Relaxed structures from a DFT study of Ta(NtBu)(NEt2)3 adsorbed on bare cubic TaN(100), distorted

They can include metastable forms and reference structures, such as a clean host or a free molecule. Learned potentials proposed many of the starting structures, and made any amorphous part.

A slab (72 N and 72 Ta atoms), relaxed in r2SCAN+rVV10 with the first 48 atoms held:
144
Lattice="17.5486 0 0 -4.3872 13.1615 0 0 0 22" pbc="T T F"
N 0 0 5
Ta 2.193 0 5
N 4.387 0 5
Ta 6.581 0 5
N 8.774 0 5
Ta 10.968 0 5
N 13.162 0 5
Ta 15.355 0 5
Ta 0 2.194 5
N 2.194 2.194 5
Ta 4.387 2.194 5
N 6.581 2.193 5
Ta 8.774 2.193 5
N 10.968 2.194 5
Ta 13.162 2.194 5
N 15.355 2.193 5
N 0 4.387 5
Ta 2.194 4.387 5
N 4.387 4.387 5
Ta 6.581 4.387 5
N 8.774 4.387 5
Ta 10.968 4.387 5
N 13.161 4.387 5
Ta 15.355 4.387 5
N -2.193 6.581 5
Ta 0 6.581 5
N 2.194 6.581 5
Ta 4.387 6.581 5
N 6.581 6.581 5
Ta 8.774 6.581 5
N 10.968 6.581 5
Ta 13.162 6.581 5
Ta -2.193 8.774 5
N 0 8.774 5
Ta 2.193 8.774 5
N 4.387 8.774 5
Ta 6.581 8.774 5
N 8.774 8.774 5
Ta 10.968 8.774 5
N 13.162 8.774 5
N -2.193 10.968 5
Ta 0 10.968 5
N 2.194 10.968 5
Ta 4.387 10.968 5
N 6.581 10.968 5
Ta 8.774 10.968 5
N 10.968 10.968 5
Ta 13.161 10.968 5
Ta 4.267 0.08 7.111
Ta 6.701 2.114 7.111
N 4.523 2.287 7.144
N 8.91 2.314 7.149
N 13.336 2.288 7.101
N 0.108 2.351 7.103
N 15.247 4.229 7.103
N 2.019 4.293 7.101
N 6.444 4.267 7.149
N 10.832 4.294 7.144
Ta 8.654 4.467 7.111
Ta 11.088 6.501 7.111
N 0.174 6.675 7.101
N 4.495 6.738 7.103
N 8.91 6.674 7.144
N 13.297 6.701 7.148
N 2.085 8.617 7.103
N -2.33 8.681 7.144
N 6.406 8.68 7.101
N 10.831 8.654 7.149
Ta 13.041 8.854 7.111
Ta -2.073 10.887 7.111
N 0.136 11.088 7.149
N 4.561 11.062 7.101
N 8.883 11.125 7.103
N 13.298 11.061 7.144
N -2.33 13.041 7.149
N 6.472 13.004 7.103
N 2.057 13.068 7.144
N 10.793 13.067 7.101
Ta 8.713 0.064 7.231
Ta 13.001 0.147 7.157
Ta 17.435 0.098 7.193
Ta 15.515 2.045 7.158
Ta 2.254 2.129 7.231
Ta 11.081 2.095 7.193
Ta -0.161 4.535 7.158
Ta 4.273 4.486 7.193
Ta 13.1 4.451 7.231
Ta 2.354 6.433 7.157
Ta -2.08 6.482 7.193
Ta 6.642 6.516 7.231
Ta -0.061 8.838 7.231
Ta 4.226 8.922 7.158
Ta 8.661 8.873 7.193
Ta 6.741 10.82 7.158
Ta 2.307 10.869 7.194
Ta 11.029 10.903 7.231
Ta 10.832 0.028 9.222
Ta 2.182 0.173 9.246
Ta 8.785 2.021 9.246
Ta 0.136 2.166 9.223
Ta 4.209 2.199 9.24
Ta 13.134 2.34 9.22
Ta 2.221 4.24 9.22
Ta 11.146 4.382 9.24
Ta 15.22 4.415 9.223
Ta 6.569 4.56 9.246
Ta 13.173 6.408 9.246
Ta 4.523 6.553 9.223
Ta 8.596 6.586 9.24
Ta -0.027 6.728 9.22
Ta 6.608 8.627 9.22
Ta -2.015 8.769 9.24
Ta 2.058 8.802 9.222
Ta 10.956 8.947 9.246
Ta 0.011 10.795 9.246
Ta 8.91 10.94 9.223
Ta 12.983 10.973 9.24
Ta 4.359 11.115 9.22
Ta 10.995 13.014 9.22
Ta 2.371 13.156 9.24
N 4.378 0.007 9.344
N 6.59 2.186 9.344
N 8.765 4.395 9.344
N 10.977 6.573 9.344
N 13.152 8.782 9.344
N -2.184 10.96 9.344
N 13.138 0.026 9.363
N 15.378 2.167 9.363
N -0.023 4.413 9.363
N 2.217 6.554 9.363
N 4.364 8.801 9.363
N 6.604 10.941 9.363
N 10.947 2.219 9.543
N 4.407 4.362 9.543
N 15.335 6.606 9.543
N 8.794 8.749 9.543
N 2.173 10.993 9.543
N -4.367 13.136 9.543
N 2.171 2.208 9.925
N 13.184 4.372 9.925
N 6.558 6.596 9.925
N 0.023 8.759 9.925
N 10.945 10.983 9.925
N 4.41 13.147 9.925

A slab (16 C, 39 H, 76 N and 73 Ta atoms), relaxed in r2SCAN+rVV10 with the first 48 atoms held:
204
Lattice="17.5486 0 0 -4.3872 13.1615 0 0 0 29" pbc="T T F"
N 0 0 5
Ta 2.193 0 5
N 4.387 0 5
Ta 6.581 0 5
N 8.774 0 5
Ta 10.968 0 5
N 13.162 0 5
Ta 15.355 0 5
Ta 0 2.194 5
N 2.194 2.194 5
Ta 4.387 2.194 5
N 6.581 2.193 5
Ta 8.774 2.193 5
N 10.968 2.194 5
Ta 13.162 2.194 5
N 15.355 2.193 5
N 0 4.387 5
Ta 2.194 4.387 5
N 4.387 4.387 5
Ta 6.581 4.387 5
N 8.774 4.387 5
Ta 10.968 4.387 5
N 13.161 4.387 5
Ta 15.355 4.387 5
N -2.193 6.581 5
Ta 0 6.581 5
N 2.194 6.581 5
Ta 4.387 6.581 5
N 6.581 6.581 5
Ta 8.774 6.581 5
N 10.968 6.581 5
Ta 13.162 6.581 5
Ta -2.193 8.774 5
N 0 8.774 5
Ta 2.193 8.774 5
N 4.387 8.774 5
Ta 6.581 8.774 5
N 8.774 8.774 5
Ta 10.968 8.774 5
N 13.162 8.774 5
N -2.193 10.968 5
Ta 0 10.968 5
N 2.194 10.968 5
Ta 4.387 10.968 5
N 6.581 10.968 5
Ta 8.774 10.968 5
N 10.968 10.968 5
Ta 13.161 10.968 5
N 6.483 0.001 7.133
Ta 4.279 0.108 7.113
N 8.975 2.203 7.108
N 4.552 2.308 7.117
Ta 6.743 2.278 7.137
N 13.371 2.284 7.105
N 0.136 2.352 7.098
N 15.254 4.222 7.098
N 2.001 4.267 7.101
Ta 8.613 4.329 7.145
N 10.815 4.273 7.135
N 6.397 4.397 7.139
Ta 11.085 6.469 7.103
N 8.846 6.59 7.132
N 0.137 6.689 7.093
N 4.444 6.729 7.118
N 2.098 8.641 7.12
N 10.844 8.632 7.139
N -2.315 8.661 7.144
N 6.419 8.682 7.104
Ta 13.059 8.872 7.11
Ta -2.074 10.873 7.109
N 4.576 11.059 7.085
N 8.888 11.105 7.11
N 13.302 11.08 7.145
N -2.308 13.026 7.149
N 6.487 13.007 7.098
N 10.816 13.071 7.1
Ta 13.02 0.146 7.157
Ta 17.456 0.101 7.204
Ta 2.274 2.119 7.219
Ta 11.118 2.078 7.191
Ta 15.533 2.057 7.16
Ta 13.104 4.444 7.209
Ta -0.152 4.53 7.163
Ta 4.246 4.506 7.189
Ta 2.308 6.42 7.157
Ta -2.092 6.474 7.203
N 13.277 6.716 7.151
Ta -0.056 8.849 7.238
Ta 8.644 8.849 7.2
Ta 4.242 8.92 7.159
Ta 6.756 10.801 7.162
Ta 2.322 10.898 7.195
Ta 11.037 10.906 7.227
N 0.139 11.112 7.154
Ta 8.733 0.025 7.261
Ta 6.593 6.547 7.302
Ta 6.766 0.005 9.23
Ta 10.859 0.04 9.219
Ta 2.177 0.167 9.239
Ta 8.792 2.042 9.219
Ta 0.075 2.153 9.207
Ta 4.211 2.212 9.208
Ta 13.161 2.337 9.224
Ta 2.187 4.276 9.202
Ta 11.165 4.365 9.227
Ta 15.231 4.415 9.22
Ta 13.181 6.392 9.244
Ta 8.591 6.569 9.243
Ta -0.046 6.728 9.219
Ta -2.031 8.773 9.244
Ta 2.013 8.789 9.238
Ta 10.982 8.955 9.235
Ta 8.967 10.947 9.227
Ta 12.998 10.975 9.246
Ta 4.351 11.09 9.225
Ta 11.006 12.998 9.227
N 4.371 0.014 9.336
N 6.571 2.195 9.333
N 8.814 4.368 9.342
N 2.218 6.578 9.35
Ta 4.573 6.577 9.264
N 10.99 6.562 9.315
N 4.358 8.804 9.335
Ta -0.002 10.794 9.251
N 6.62 10.951 9.302
N 13.153 0.011 9.365
N 15.377 2.152 9.39
N -0.035 4.424 9.386
Ta 6.601 4.534 9.443
Ta 6.617 8.625 9.403
N 13.165 8.781 9.351
N -2.189 10.965 9.352
N 10.972 2.209 9.543
N 4.383 4.392 9.463
N 8.832 8.742 9.511
N 2.153 11.004 9.526
N 15.327 6.605 9.554
N -4.361 13.135 9.563
N 2.127 2.229 9.825
N 8.814 0.012 9.884
N 13.192 4.367 9.937
N -0.004 8.762 9.954
N 10.981 10.972 9.982
N 6.528 6.58 10.228
H 5.207 2.161 11.241
H 5.456 11.146 11.352
H 9.324 3.971 11.535
H 9.687 6.746 11.464
H 3.729 10.583 11.451
N 6.544 8.799 11.716
H 7.465 10.714 11.693
N 6.595 4.395 11.804
H 4.519 4.776 11.803
H 4.484 8.448 11.82
H 7.276 2.4 11.914
C 4.718 10.589 11.939
H 3.635 2.619 12.008
H 8.532 9.349 11.954
C 4.723 2.649 12.103
H 11.688 7.907 12.073
C 5.198 9.165 12.232
C 7.558 9.752 12.228
C 5.214 4.088 12.286
Ta 6.918 6.624 12.327
C 7.451 3.352 12.435
C 8.942 3.609 12.49
C 9.925 6.781 12.543
H 9.463 2.678 12.728
H 10.479 5.851 12.725
H 10.361 8.923 12.657
C 10.857 7.96 12.786
H 4.57 11.191 12.839
H 4.995 2.003 12.941
H 9.185 4.34 13.254
N 8.659 6.786 13.274
H 5.195 9.01 13.307
H 5.179 4.309 13.352
H 7.097 3.198 13.466
H 3.174 7.319 13.572
H 3.273 5.559 13.687
N 5.792 6.638 13.718
C 7.518 10.035 13.723
H 11.297 7.934 13.785
H 6.658 10.646 14.005
H 8.417 10.584 14.01
C 3.398 6.488 14.243
H 7.479 9.112 14.299
C 8.836 6.928 14.726
C 4.825 6.614 14.792
H 9.399 7.848 14.928
H 10.52 5.555 14.981
H 2.67 6.499 15.059
H 4.616 8.778 15.076
H 5.03 4.475 15.225
H 7.848 7.055 15.161
H 8.935 4.847 15.328
C 9.534 5.756 15.405
C 4.925 7.896 15.637
C 5.136 5.435 15.731
H 5.947 8.051 15.986
H 6.159 5.512 16.105
H 9.672 5.981 16.464
H 4.274 7.814 16.511
H 4.453 5.443 16.584

A slab (16 C, 39 H, 76 N and 73 Ta atoms), relaxed in r2SCAN+rVV10 with the first 48 atoms held:
204
Lattice="17.5486 0 0 -4.3872 13.1615 0 0 0 29" pbc="T T F"
N 0 0 5
Ta 2.193 0 5
N 4.387 0 5
Ta 6.581 0 5
N 8.774 0 5
Ta 10.968 0 5
N 13.162 0 5
Ta 15.355 0 5
Ta 0 2.194 5
N 2.194 2.194 5
Ta 4.387 2.194 5
N 6.581 2.193 5
Ta 8.774 2.193 5
N 10.968 2.194 5
Ta 13.162 2.194 5
N 15.355 2.193 5
N 0 4.387 5
Ta 2.194 4.387 5
N 4.387 4.387 5
Ta 6.581 4.387 5
N 8.774 4.387 5
Ta 10.968 4.387 5
N 13.161 4.387 5
Ta 15.355 4.387 5
N -2.193 6.581 5
Ta 0 6.581 5
N 2.194 6.581 5
Ta 4.387 6.581 5
N 6.581 6.581 5
Ta 8.774 6.581 5
N 10.968 6.581 5
Ta 13.162 6.581 5
Ta -2.193 8.774 5
N 0 8.774 5
Ta 2.193 8.774 5
N 4.387 8.774 5
Ta 6.581 8.774 5
N 8.774 8.774 5
Ta 10.968 8.774 5
N 13.162 8.774 5
N -2.193 10.968 5
Ta 0 10.968 5
N 2.194 10.968 5
Ta 4.387 10.968 5
N 6.581 10.968 5
Ta 8.774 10.968 5
N 10.968 10.968 5
Ta 13.161 10.968 5
N 2.002 0.033 7.096
Ta 6.712 2.071 7.095
Ta 15.516 2.06 7.149
N 4.47 2.196 7.1
N 8.895 2.33 7.145
N 13.313 2.303 7.086
N 6.464 4.237 7.146
N 2.045 4.285 7.104
N 10.848 4.289 7.135
N 15.253 4.274 7.102
Ta 8.669 4.487 7.108
Ta 11.099 6.507 7.11
N 0.196 6.642 7.09
N 4.506 6.709 7.107
N 8.924 6.693 7.136
N 2.099 8.619 7.092
N 6.424 8.677 7.099
N -2.299 8.788 7.131
Ta 13.047 8.87 7.112
N 0.201 10.965 7.106
Ta -2.031 11.062 7.142
N 4.594 11.059 7.105
N 8.888 11.134 7.098
N 13.324 11.066 7.111
N 6.469 12.998 7.097
N 10.764 13.081 7.09
Ta 8.71 0.053 7.21
Ta 17.404 0.127 7.165
Ta 12.998 0.151 7.165
Ta 11.072 2.091 7.203
N 0.096 2.313 7.179
Ta -0.126 4.491 7.164
Ta 4.263 4.451 7.224
Ta 13.104 4.464 7.235
Ta 2.369 6.406 7.151
Ta -2.057 6.515 7.206
Ta 6.653 6.514 7.224
N 13.316 6.717 7.151
N 10.843 8.654 7.15
Ta 4.247 8.919 7.157
Ta 8.675 8.877 7.197
Ta 6.75 10.823 7.157
Ta 2.341 10.861 7.2
Ta 11.025 10.908 7.203
N 2.036 13.042 7.15
Ta -0.162 13.101 7.172
Ta -0.045 8.784 7.253
Ta 2.2 2.167 7.367
Ta 10.855 0.03 9.214
Ta 8.782 2.002 9.239
Ta 4.345 2.161 9.199
Ta 13.102 2.345 9.207
Ta 11.123 4.391 9.236
Ta 15.197 4.433 9.217
Ta 4.591 6.563 9.227
Ta 8.625 6.59 9.238
Ta -0.043 6.707 9.218
Ta 6.624 8.612 9.225
Ta -2.017 8.789 9.224
Ta 2.086 8.825 9.212
Ta 10.942 8.948 9.246
Ta 0.021 10.832 9.224
Ta 8.898 10.938 9.219
Ta 12.973 10.958 9.2
Ta 4.378 11.094 9.223
Ta 10.961 12.982 9.201
Ta 2.375 13.116 9.242
N 6.606 2.175 9.331
N 15.381 2.192 9.289
N 8.784 4.397 9.348
Ta 6.61 4.583 9.251
Ta 13.156 6.416 9.251
N 2.218 6.565 9.293
N 13.141 8.776 9.333
N -2.233 10.97 9.331
N 13.133 0.041 9.385
Ta 2.186 0.072 9.388
Ta 2.242 4.306 9.409
N -0.042 4.434 9.361
N 10.97 6.581 9.354
N 4.38 8.784 9.367
N 6.611 10.93 9.365
N 0.075 13.13 9.391
N 13.139 13.141 9.433
Ta 0.158 2.209 9.536
N 4.47 4.354 9.508
N 15.315 6.642 9.54
N 10.935 2.221 9.55
N 8.797 8.754 9.556
N 2.197 10.974 9.573
N 13.15 4.378 9.924
N 0.038 8.779 9.862
N 10.933 10.97 9.944
N 4.426 13.13 9.907
N 6.618 6.588 9.989
N 2.486 2.17 10.115
H 3.555 6.867 11.303
H 15.145 0.969 11.424
H -0.274 6.172 11.376
H 14.974 3.336 11.455
H 13.071 10.621 11.528
H 1.279 7.056 11.643
H -0.861 11.46 11.556
N 0.058 2.182 11.681
N 2.247 4.424 11.742
N -2.26 13.049 11.695
H 4.344 4.402 11.793
H -2.74 10.393 11.794
H 13.233 12.902 11.827
Ta 1.974 2.133 11.965
H -0.185 13.015 11.97
C 0.557 6.372 12.079
H -1.397 4.409 12.244
C -3.628 10.898 12.173
C -1.039 12.367 12.173
H 4.842 2.202 12.26
C 3.53 4.909 12.308
C 3.792 6.411 12.275
C -3.466 12.421 12.294
C 15.578 3.491 12.352
C 15.502 1.036 12.457
C 1.166 5.052 12.542
H 4.839 6.611 12.514
C 16.442 2.242 12.604
H 0.353 4.343 12.633
H 15.965 0.096 12.749
H 0.067 6.889 12.91
H 3.173 6.96 12.989
H 14.616 1.183 13.082
H 13.661 10.451 13.136
H 14.866 3.634 13.169
C 4.664 2.246 13.348
H 3.568 4.608 13.359
H -3.496 12.679 13.36
N 3.217 2.101 13.577
H 5.001 3.246 13.646
H 1.553 5.2 13.559
C -1.03 11.909 13.625
H 5.413 0.219 13.711
H 6.621 1.498 13.745
H -1.763 11.126 13.816
H -0.048 11.492 13.856
C 5.596 1.244 14.021
C -0.615 2.252 14.055
H -0.071 1.329 14.269
H 0.039 3.103 14.264
H -1.218 12.733 14.31
H 16.089 2.304 14.745
C 2.854 2.043 14.986
H 5.531 1.292 15.109
H 1.803 1.757 15.063
H 2.448 4.143 15.37
H 3.413 1.242 15.488
H 4.111 3.666 15.723
C 3.071 3.339 15.765
H 2.812 3.193 16.816

A slab (16 C, 39 H, 76 N and 73 Ta atoms), relaxed in r2SCAN+rVV10 with the first 48 atoms held:
204
Lattice="17.5486 0 0 -4.3872 13.1615 0 0 0 29" pbc="T T F"
N 0 0 5
Ta 2.193 0 5
N 4.387 0 5
Ta 6.581 0 5
N 8.774 0 5
Ta 10.968 0 5
N 13.162 0 5
Ta 15.355 0 5
Ta 0 2.194 5
N 2.194 2.194 5
Ta 4.387 2.194 5
N 6.581 2.193 5
Ta 8.774 2.193 5
N 10.968 2.194 5
Ta 13.162 2.194 5
N 15.355 2.193 5
N 0 4.387 5
Ta 2.194 4.387 5
N 4.387 4.387 5
Ta 6.581 4.387 5
N 8.774 4.387 5
Ta 10.968 4.387 5
N 13.161 4.387 5
Ta 15.355 4.387 5
N -2.193 6.581 5
Ta 0 6.581 5
N 2.194 6.581 5
Ta 4.387 6.581 5
N 6.581 6.581 5
Ta 8.774 6.581 5
N 10.968 6.581 5
Ta 13.162 6.581 5
Ta -2.193 8.774 5
N 0 8.774 5
Ta 2.193 8.774 5
N 4.387 8.774 5
Ta 6.581 8.774 5
N 8.774 8.774 5
Ta 10.968 8.774 5
N 13.162 8.774 5
N -2.193 10.968 5
Ta 0 10.968 5
N 2.194 10.968 5
Ta 4.387 10.968 5
N 6.581 10.968 5
Ta 8.774 10.968 5
N 10.968 10.968 5
Ta 13.161 10.968 5
N 4.51 2.213 7.14
Ta 6.718 2.223 7.131
N 8.948 2.212 7.148
N 13.332 2.294 7.095
N 0.085 2.353 7.098
N 15.227 4.242 7.113
N 1.971 4.346 7.104
N 6.367 4.346 7.12
Ta 8.614 4.339 7.136
N 10.805 4.264 7.143
Ta 11.078 6.462 7.102
N 8.886 6.598 7.127
N 0.159 6.682 7.106
N 4.526 6.685 7.067
N 13.28 6.729 7.149
N 10.839 8.619 7.148
N 6.423 8.656 7.089
N -2.285 8.752 7.119
Ta 4.221 8.89 7.148
Ta 13.032 8.884 7.101
Ta -2.031 11.003 7.136
N 0.193 10.993 7.135
N 4.593 11.011 7.098
N 8.88 11.109 7.112
N 13.31 11.083 7.131
N 6.491 12.989 7.108
N -2.373 13.136 7.132
Ta -0.148 13.122 7.119
N 2.071 13.148 7.107
N 10.783 13.056 7.098
Ta 8.745 0.024 7.232
Ta 13.011 0.144 7.158
Ta 17.412 0.11 7.198
Ta 15.492 2.042 7.161
Ta 11.091 2.076 7.201
Ta 2.23 2.18 7.232
Ta 13.088 4.45 7.222
Ta -0.185 4.543 7.15
Ta 4.224 4.474 7.194
Ta -2.084 6.5 7.204
Ta 2.34 6.481 7.164
N 2.102 8.673 7.226
Ta 8.666 8.843 7.202
Ta 6.746 10.799 7.154
Ta 2.341 10.862 7.16
Ta 11.023 10.9 7.217
Ta 6.643 6.515 7.29
Ta 0.006 8.835 7.332
Ta 6.785 0.014 9.2
Ta 10.835 0.013 9.237
Ta 2.152 0.188 9.234
Ta 0.114 2.165 9.221
Ta 4.189 2.195 9.233
Ta 13.126 2.319 9.22
Ta 2.206 4.212 9.223
Ta 11.125 4.35 9.239
Ta 15.168 4.384 9.225
Ta 6.594 4.506 9.235
Ta 13.141 6.374 9.246
Ta 4.467 6.543 9.205
Ta 8.65 6.554 9.228
Ta 6.665 8.649 9.209
Ta -2.066 8.786 9.225
Ta 10.97 8.956 9.241
Ta 8.92 10.935 9.229
Ta 12.979 11.002 9.222
Ta 4.384 11.14 9.217
Ta 10.984 13.023 9.222
Ta 8.798 2.017 9.254
N -0.031 4.413 9.322
N 2.188 6.551 9.339
N 10.97 6.556 9.345
Ta -0.077 6.702 9.264
N 4.362 8.796 9.286
N 13.156 8.797 9.332
N -2.244 11.004 9.312
N -0.02 13.158 9.304
N 13.132 0.008 9.371
N 6.569 2.186 9.364
N 15.371 2.175 9.382
N 8.798 4.36 9.376
Ta -0.032 10.826 9.416
N 6.62 10.919 9.377
N 2.206 10.983 9.436
N 4.398 4.339 9.527
N 15.274 6.601 9.503
N 10.952 2.192 9.566
N 8.82 8.729 9.555
Ta 2.008 8.777 9.588
N 13.159 13.151 9.564
N 6.588 6.58 9.79
N 13.152 4.353 9.949
N 10.953 10.986 9.934
N 2.154 2.212 9.964
N 4.409 13.148 9.969
N -0.233 8.691 10.309
H 1.296 12.572 11.143
H 4.861 7.206 11.209
H -0.709 5.932 11.28
H -2.885 10.005 11.346
H 3.345 6.19 11.472
H 1.015 6.363 11.572
N -0.149 11.114 11.646
N 2.264 8.633 11.722
H 4.8 9.536 11.721
H -1.972 12.235 11.724
C 4.077 6.875 11.907
C 0.061 6.139 12.066
C 0.868 12.141 12.056
H 0.675 4.078 12.169
H 14.494 7.293 12.156
H 4.017 0.738 12.343
Ta 0.463 9.062 12.256
C -2.44 10.238 12.316
C -1.471 11.405 12.253
H 14.937 5.61 12.399
C 3.401 8.104 12.535
H 1.714 11.652 12.539
H 4.637 6.316 12.66
C 4.469 9.19 12.704
H -2.006 9.313 12.706
C 0.235 4.829 12.83
N -0.338 7.292 12.846
C 4.802 0.183 12.865
C 14.793 6.563 12.914
H 5.661 0.85 12.969
H -3.264 10.492 12.988
H -0.714 4.433 13.194
H 5.338 8.792 13.237
H 4.098 10.052 13.259
H -1.312 11.742 13.277
H 13.963 6.431 13.611
H 0.899 4.969 13.685
C -1.511 7.021 13.671
H 2.341 6.682 13.78
C 2.911 7.604 13.902
H 2.407 10.462 13.939
H 0.059 13.107 13.868
H -1.759 7.92 14.23
N 0.448 9.812 14.21
H -1.261 6.266 14.43
H 2.265 8.316 14.399
H 3.77 7.392 14.543
H -1.6 9.814 14.661
C 1.603 10.595 14.663
H 1.36 11.668 14.657
C -0.643 9.909 15.177
H -0.658 10.919 15.619
H -0.346 7.891 15.918
C 2.169 10.294 16.055
H 2.337 9.231 16.225
H 3.127 10.809 16.157
C -0.615 8.872 16.31
H -1.604 8.798 16.772
H 1.514 10.667 16.842
H 0.098 9.123 17.091

A slab (16 C, 39 H, 76 N and 73 Ta atoms), relaxed in r2SCAN+rVV10 with the first 48 atoms held:
204
Lattice="17.5486 0 0 -4.3872 13.1615 0 0 0 29" pbc="T T F"
N 0 0 5
Ta 2.193 0 5
N 4.387 0 5
Ta 6.581 0 5
N 8.774 0 5
Ta 10.968 0 5
N 13.162 0 5
Ta 15.355 0 5
Ta 0 2.194 5
N 2.194 2.194 5
Ta 4.387 2.194 5
N 6.581 2.193 5
Ta 8.774 2.193 5
N 10.968 2.194 5
Ta 13.162 2.194 5
N 15.355 2.193 5
N 0 4.387 5
Ta 2.194 4.387 5
N 4.387 4.387 5
Ta 6.581 4.387 5
N 8.774 4.387 5
Ta 10.968 4.387 5
N 13.161 4.387 5
Ta 15.355 4.387 5
N -2.193 6.581 5
Ta 0 6.581 5
N 2.194 6.581 5
Ta 4.387 6.581 5
N 6.581 6.581 5
Ta 8.774 6.581 5
N 10.968 6.581 5
Ta 13.162 6.581 5
Ta -2.193 8.774 5
N 0 8.774 5
Ta 2.193 8.774 5
N 4.387 8.774 5
Ta 6.581 8.774 5
N 8.774 8.774 5
Ta 10.968 8.774 5
N 13.162 8.774 5
N -2.193 10.968 5
Ta 0 10.968 5
N 2.194 10.968 5
Ta 4.387 10.968 5
N 6.581 10.968 5
Ta 8.774 10.968 5
N 10.968 10.968 5
Ta 13.161 10.968 5
Ta 6.706 2.116 7.106
N 4.501 2.201 7.128
N 0.089 2.341 7.099
N 13.318 2.297 7.098
N 15.229 4.243 7.111
N 1.994 4.316 7.108
N 6.425 4.262 7.144
N 10.827 4.279 7.144
Ta 8.647 4.449 7.115
Ta 11.078 6.488 7.11
N 0.163 6.658 7.113
N 4.488 6.706 7.096
N 8.898 6.667 7.142
N 13.29 6.723 7.14
N 2.106 8.639 7.145
N 10.839 8.639 7.149
N 6.425 8.667 7.092
N -2.292 8.751 7.119
Ta 13.035 8.876 7.101
Ta -2.036 11 7.142
N 4.584 11.061 7.079
N 8.878 11.13 7.106
N 13.31 11.073 7.137
N 6.477 12.991 7.107
N -2.384 13.13 7.128
Ta -0.153 13.099 7.125
N 2.05 13.073 7.118
N 10.771 13.068 7.102
Ta 8.724 0.063 7.214
Ta 17.405 0.105 7.198
Ta 12.999 0.151 7.159
Ta 15.494 2.048 7.16
Ta 11.072 2.087 7.198
Ta 2.231 2.166 7.236
N 8.911 2.311 7.156
Ta -0.183 4.526 7.156
Ta 4.252 4.455 7.181
Ta 13.093 4.457 7.235
Ta 2.343 6.442 7.154
Ta -2.076 6.495 7.185
Ta 6.64 6.506 7.236
Ta 4.233 8.92 7.158
Ta 8.667 8.869 7.194
Ta 6.743 10.81 7.164
Ta 2.329 10.851 7.22
Ta 11.023 10.908 7.217
N 0.186 10.984 7.165
Ta -0.004 8.836 7.287
Ta 6.778 0 9.215
Ta 10.827 0.019 9.228
Ta 2.163 0.176 9.231
Ta 0.124 2.167 9.228
Ta 4.194 2.195 9.219
Ta 13.122 2.334 9.22
Ta 2.204 4.217 9.22
Ta 11.127 4.373 9.241
Ta 15.186 4.396 9.229
Ta 6.583 4.548 9.245
Ta 13.148 6.393 9.24
Ta 4.557 6.543 9.208
Ta 8.61 6.576 9.242
Ta -0.038 6.764 9.243
Ta 6.627 8.607 9.218
Ta -2.03 8.78 9.232
Ta 10.953 8.954 9.24
Ta 8.909 10.938 9.224
Ta 12.972 10.987 9.233
Ta 4.369 11.105 9.209
Ta 10.983 13.02 9.223
Ta 8.794 2.014 9.252
N 6.591 2.181 9.336
N -0.027 4.428 9.345
N 2.211 6.527 9.303
N 4.377 8.764 9.316
N 13.149 8.788 9.325
N -2.229 10.986 9.332
N 0.002 13.157 9.3
N 13.127 0.024 9.366
N 15.369 2.173 9.377
N 8.773 4.384 9.355
N 10.967 6.569 9.35
Ta 2.022 8.758 9.429
Ta -0.006 10.835 9.418
N 6.616 10.929 9.366
N 4.405 4.344 9.514
N 15.318 6.586 9.482
N 8.802 8.744 9.548
N 2.194 10.998 9.514
N 10.944 2.21 9.556
N 13.163 13.144 9.555
N 13.161 4.371 9.94
N 6.574 6.581 9.947
N 10.943 10.986 9.932
N 4.407 13.148 9.943
N 2.16 2.205 9.957
N -0.109 8.704 10.258
H 4.58 10.323 11.319
H -2.467 9.198 11.415
H 4.44 1.013 11.533
H 1.077 6.631 11.539
H 3.546 5.883 11.564
H 1.745 12.236 11.579
H 14.854 7.447 11.661
N 2.222 8.41 11.681
H -2.232 11.123 11.723
N -0.142 11.332 11.778
H -1.682 12.775 11.788
H 4.286 8.133 12.048
C 1.823 7.068 12.211
C -2.551 8.403 12.181
H 12.904 8.863 12.241
C 3.945 10.226 12.213
H 3.137 10.952 12.187
C -1.496 11.766 12.203
C 0.898 12.3 12.274
C 4.907 0.606 12.432
C 2.912 6.03 12.444
C 3.474 8.795 12.377
Ta 0.351 9.357 12.362
H 5.826 1.17 12.609
H 2.436 5.068 12.654
N -1.324 8.421 12.966
C 13.726 8.744 12.952
H 4.609 10.495 13.036
H -0.827 5.732 13.069
H 1.321 7.208 13.188
H 1.27 11.939 13.237
H 4.232 0.792 13.266
H 14.977 5.895 13.266
H 3.556 6.277 13.288
H 3.322 8.617 13.445
H 13.837 9.673 13.514
H 13.451 7.949 13.646
C -1.75 11.794 13.704
C -1.61 6.07 13.754
H -2.743 12.211 13.887
N 1.004 9.619 14.031
C -1.408 7.538 14.125
H -1.709 10.785 14.116
H -1.024 12.402 14.242
H -1.577 5.444 14.649
H -0.483 7.649 14.686
H -2.218 7.858 14.795
H 3.446 10.446 14.949
H 2.237 11.71 15.21
H 2.837 7.998 15.299
C 1.455 9.69 15.396
C 2.576 10.728 15.544
H 1.206 7.561 15.822
C 1.979 8.329 15.887
H -0.077 11.102 16.004
H -0.551 9.412 16.195
C 0.279 10.113 16.291
H 2.888 10.811 16.588
H 2.295 8.399 16.931
H 0.587 10.147 17.339
